Relaxed structures: Ni3Sn with In on 1 of 6 Sn sites

The cell and atoms relaxed within their starting symmetry. The learned potential PET-MAD chose the sites of any additives.

The crystal (InNi18Sn5), relaxed in r2SCAN:
{"group": "R32", "cell": {"a": 9.096, "c": 12.597}, "sites": [["In", "3a", 0, 0, 0], ["Ni", "9d", 0, 0.4931, 0], ["Ni", "9e", 0, 0.1729, 0.5], ["Ni", "18f", 0.0007, 0.1758, 0.1672], ["Ni", "18f", 0.001, 0.4926, 0.333], ["Sn", "6c", 0, 0, 0.3327], ["Sn", "9e", 0, 0.6654, 0.5]]}
